Relaxed surfaces of AgTaF6 (Fm-3m)

Miller indices refer to the conventional cell with roughly a = 8.6 Å. A slab's termination, or an adsorbate's site, needn't be the most stable one. Unless it was free, the lattice is the bulk crystal's, which may come from another functional.

A (100) slab (3 Ag, 18 F and 3 Ta atoms), relaxed in r2SCAN+rVV10:
24
Lattice="6.1228 0 0 0 6.1228 0 0 0 27.3728" pbc="T T F"
F 0 0 7.457
Ta 0 0 9.325
F 1.354 1.354 9.351
F 4.769 1.354 9.351
Ag 3.061 3.061 9.383
F 1.354 4.769 9.351
F 4.769 4.769 9.351
F 0 0 11.244
F 3.061 3.061 11.781
Ag 0 0 13.686
F 1.715 1.715 13.686
F 4.408 1.715 13.686
Ta 3.061 3.061 13.686
F 1.715 4.408 13.686
F 4.408 4.408 13.686
F 3.061 3.061 15.591
F 0 0 16.129
Ta 0 0 18.048
F 1.354 1.354 18.021
F 4.769 1.354 18.021
Ag 3.061 3.061 17.99
F 1.354 4.769 18.021
F 4.769 4.769 18.021
F 0 0 19.916

A (210) slab (6 Ag, 36 F and 6 Ta atoms), relaxed in r2SCAN+rVV10 with the first 18 atoms held:
48
Lattice="8.659 0 0 -4.3295 9.681 0 0 0 27.9922" pbc="T T F"
F 4.329 7.514 11.945
F 0 7.975 12.175
F 4.329 4.956 12.797
Ag 0 0 13.028
F 2.423 0 13.028
Ta 4.329 0 13.028
F 6.236 0 13.028
F 0 4.725 13.259
F 4.329 1.706 13.881
F 0 2.167 14.111
F 0 8.828 14.734
Ta 0 3.872 14.964
F 1.907 3.872 14.964
Ag 4.329 3.872 14.964
F 6.752 3.872 14.964
F 4.329 8.598 15.195
F 0 5.578 15.817
F 4.329 6.039 16.048
F 0 2.275 7.514
F 0 0.092 9.171
F 1.932 1.976 9.349
Ag 4.329 1.994 9.269
F 6.727 1.976 9.349
Ta 0 1.952 9.356
F 4.329 6.597 9.384
F 0 3.853 9.717
F 4.329 4.082 10.28
F -2.414 5.812 11.111
Ag 0 5.773 11.102
F 2.414 5.812 11.111
Ta 4.329 5.825 11.083
F 4.329 0.817 11.302
F 0 1.713 11.264
F 4.329 2.16 16.728
F 0 3.056 16.69
F -2.414 7.742 16.881
F 2.414 7.742 16.881
Ta 4.329 7.728 16.91
Ag 0 7.78 16.89
F 4.329 9.471 17.712
F 4.329 0.019 18.275
F 2.398 1.896 18.644
Ta 4.329 1.92 18.636
F 6.261 1.896 18.644
F 4.329 6.957 18.609
Ag 0 1.879 18.724
F 4.329 3.781 18.821
F 4.329 1.597 20.479

A (110) slab (4 Ag, 24 F and 4 Ta atoms), relaxed in r2SCAN+rVV10:
32
Lattice="6.1228 0 0 0 8.659 0 0 0 26.781" pbc="T T F"
F 1.699 0 7.398
F 4.424 0 7.398
Ta 3.061 0 8.672
F 3.061 1.937 8.726
F 3.061 6.722 8.726
Ag 3.061 4.329 9.021
F 1.746 0 10.081
F 4.377 0 10.081
F 1.327 4.329 10.624
F 4.796 4.329 10.624
Ag 0 0 11.675
F 0 2.428 12.002
Ta 0 4.329 12.012
F 0 6.231 12.002
F 1.368 4.329 13.323
F 4.755 4.329 13.323
F 1.693 0 13.458
F 4.429 0 13.458
Ta 3.061 0 14.769
F 3.061 1.901 14.779
F 3.061 6.758 14.779
Ag 3.061 4.329 15.106
F 1.735 0 16.157
F 4.388 0 16.157
F 1.316 4.329 16.7
F 4.807 4.329 16.7
Ag 0 0 17.76
F 0 2.393 18.055
Ta 0 4.329 18.109
F 0 6.266 18.055
F 1.362 4.329 19.383
F 4.761 4.329 19.383

A (100) slab (5 Ag, 30 F and 5 Ta atoms), relaxed in r2SCAN+rVV10 with the first 10 atoms held:
40
Lattice="6.1228 0 0 0 6.1228 0 0 0 36.0318" pbc="T T F"
F 3.061 3.061 15.593
F 0 0 16.109
Ta 0 0 18.016
F 1.348 1.348 18.016
F 4.774 1.348 18.016
Ag 3.061 3.061 18.016
F 1.348 4.774 18.016
F 4.774 4.774 18.016
F 0 0 19.923
F 3.061 3.061 20.438
F 0 0 7.442
Ta 0 0 9.31
F 1.354 1.354 9.34
F 4.769 1.354 9.34
F 1.354 4.769 9.34
F 4.769 4.769 9.34
Ag 3.061 3.061 9.393
F 0 0 11.229
F 3.061 3.061 11.785
Ag 0 0 13.654
F 1.715 1.715 13.686
F 4.408 1.715 13.686
Ta 3.061 3.061 13.692
F 1.715 4.408 13.686
F 4.408 4.408 13.686
F 1.715 1.715 22.345
F 4.408 1.715 22.345
Ta 3.061 3.061 22.34
F 1.715 4.408 22.345
F 4.408 4.408 22.345
Ag 0 0 22.378
F 3.061 3.061 24.246
F 0 0 24.803
Ag 3.061 3.061 26.639
Ta 0 0 26.722
F 1.354 1.354 26.691
F 4.769 1.354 26.691
F 1.354 4.769 26.691
F 4.769 4.769 26.691
F 0 0 28.59
